Relaxed crystal structures

Pd5PbSe2 (I4/mmm), relaxed in r2SCAN:
{"group": "I4/mmm", "cell": {"a": 4.045, "c": 18.753}, "sites": [["Pd", "2a", 0, 0, 0], ["Pd", "8g", 0, 0.5, 0.1102], ["Pb", "2b", 0, 0, 0.5], ["Se", "4e", 0, 0, 0.1876]]}

KPd6Se2 (P4/mmm), relaxed in r2SCAN:
{"group": "P4/mmm", "cell": {"a": 4.072, "c": 10.329}, "sites": [["K", "1a", 0, 0, 0], ["Pd", "1b", 0, 0, 0.5], ["Pd", "1d", 0.5, 0.5, 0.5], ["Pd", "4i", 0, 0.5, 0.3165], ["Se", "2h", 0.5, 0.5, 0.1797]]}

Pd3Se4 (R-3m), relaxed in r2SCAN:
{"group": "R-3m", "cell": {"a": 6.834, "c": 15.618}, "sites": [["Pd", "9e", 0.5, 0, 0], ["Se", "6c", 0, 0, 0.4209], ["Se", "6c", 0, 0, 0.2363]]}

CuPd5Se8 (F-43m), relaxed in r2SCAN:
{"group": "F-43m", "cell": {"a": 10.505}, "sites": [["Cu", "4a", 0, 0, 0], ["Pd", "4c", 0.25, 0.25, 0.25], ["Pd", "16e", 0.6249, 0.6249, 0.6249], ["Se", "16e", 0.3855, 0.3855, 0.3855], ["Se", "16e", 0.8673, 0.8673, 0.8673]]}

CuPd5Se8 (C2/m), relaxed in r2SCAN:
{"group": "C2/m", "cell": {"a": 12.933, "b": 3.814, "c": 12.983, "beta": 121.27}, "sites": [["Cu", "2a", 0, 0, 0], ["Pd", "2c", 0, 0, 0.5], ["Pd", "4i", 0.2528, 0, 0.1209], ["Pd", "4i", 0.2635, 0, 0.6225], ["Se", "4i", 0.3602, 0, 0.3519], ["Se", "4i", 0.373, 0, 0.854], ["Se", "4i", 0.8758, 0, 0.1096], ["Se", "4i", 0.8829, 0, 0.6082]]}
